Relaxed structures: Im-3m Mo(100) on P-6m2 WC(10-10)

4 cells of Mo(100) on 5 of WC(10-10), with [010] along [1-21-6]; the film is strained by +3.1% and +0.6% in the plane and −1.1% along its normal. The learned potential PET-MAD placed the film on the substrate, for up to three pairs of terminations. DFT then relaxed up to 6 Å on each side of the interface, with the rest of the substrate held and the rest of the film rigid, and the same atoms of each slab alone.

The interface (C25Mo32W25), relaxed in r2SCAN+rVV10:
82
Lattice="-5.6658 2.9049 0 -2.8329 -5.8098 0 0 0 38.4" pbc="T T F"
W -5.668 -2.905 7.572
W -2.835 -2.905 7.572
W -5.668 0 7.572
W -2.835 0 7.572
W -0.002 0 7.572
C -4.253 -4.358 8.298
C -7.086 -1.453 8.298
C -4.253 -1.453 8.298
C -1.42 -1.453 8.298
C -4.253 1.452 8.298
W -2.834 -4.357 10.003
W -5.667 -1.452 10.003
W -2.834 -1.452 10.003
W -5.667 1.452 10.003
W -2.834 1.452 10.003
C -7.087 -2.905 10.859
C -4.254 -2.905 10.859
C -1.421 -2.905 10.859
C -4.254 0 10.859
C -1.421 0 10.859
W -5.666 -2.905 12.533
W -2.833 -2.905 12.533
W -5.666 0 12.533
W -2.833 0 12.533
W 0 0 12.533
C -4.249 -4.357 13.371
C -7.082 -1.452 13.371
C -4.249 -1.452 13.371
C -1.416 -1.452 13.371
C -4.249 1.452 13.371
W -2.833 -4.357 15.05
W -5.667 -1.448 15.045
W -2.832 1.448 15.045
W -2.834 -1.457 15.05
W -5.665 1.457 15.05
C -7.078 -2.895 15.882
C -4.253 -2.914 15.882
C -1.417 -2.903 15.896
C -4.249 0 15.871
C -1.416 -0.001 15.896
W -8.489 -2.895 17.563
W -5.666 -2.904 17.569
W -2.842 -2.914 17.562
W -5.664 0.007 17.558
W -2.835 -0.006 17.558
C -4.25 -1.455 18.275
C -4.249 1.456 18.274
C -4.317 -4.396 18.418
C -1.417 -1.452 18.421
C -7.015 -1.412 18.419
Mo -1.844 -2.818 20.09
Mo -5.156 -1.538 20.089
Mo -0.992 -0.084 20.09
Mo -3.343 1.542 20.088
Mo -4.183 -3.558 21.647
Mo -7.152 -2.247 21.646
Mo -2.857 -0.689 21.654
Mo -5.643 0.693 21.653
Mo -2.137 -2.907 23.195
Mo -4.948 -1.448 23.2
Mo -0.699 0.006 23.195
Mo -3.554 1.452 23.2
Mo -4.254 -3.63 24.729
Mo -7.081 -2.174 24.729
Mo -2.837 -0.724 24.732
Mo -5.665 0.729 24.731
Mo -2.127 -2.902 26.303
Mo -4.96 -1.45 26.303
Mo -0.711 0.003 26.303
Mo -3.543 1.455 26.303
Mo -4.25 -3.626 27.814
Mo -7.083 -2.173 27.814
Mo -2.833 -0.721 27.814
Mo -5.666 0.732 27.814
Mo -2.125 -2.901 29.457
Mo -4.958 -1.448 29.457
Mo -0.708 0.004 29.457
Mo -3.541 1.457 29.457
Mo -4.243 -3.624 30.767
Mo -7.075 -2.172 30.767
Mo -2.826 -0.72 30.767
Mo -5.659 0.733 30.767

The strained slab of Im-3m Mo(100) alone (Mo32), relaxed in r2SCAN+rVV10:
32
Lattice="-5.6658 2.9049 0 -2.8329 -5.8098 0 0 0 24" pbc="T T F"
Mo -2.128 -2.895 6.751
Mo -4.961 -1.442 6.751
Mo -0.711 0.01 6.751
Mo -3.544 1.462 6.751
Mo -4.257 -3.621 8.075
Mo -7.09 -2.169 8.075
Mo -2.84 -0.716 8.075
Mo -5.673 0.736 8.075
Mo -2.133 -2.895 9.719
Mo -4.966 -1.442 9.719
Mo -0.717 0.01 9.719
Mo -3.549 1.462 9.719
Mo -4.258 -3.622 11.196
Mo -7.091 -2.169 11.196
Mo -2.841 -0.717 11.196
Mo -5.674 0.736 11.196
Mo -2.134 -2.895 12.791
Mo -4.967 -1.442 12.791
Mo -0.718 0.01 12.791
Mo -3.551 1.462 12.791
Mo -4.257 -3.618 14.303
Mo -7.09 -2.166 14.303
Mo -2.841 -0.713 14.303
Mo -5.673 0.739 14.303
Mo -2.132 -2.893 15.946
Mo -4.965 -1.441 15.946
Mo -0.715 0.012 15.946
Mo -3.548 1.464 15.946
Mo -4.25 -3.617 17.255
Mo -7.083 -2.165 17.255
Mo -2.833 -0.712 17.255
Mo -5.666 0.74 17.255
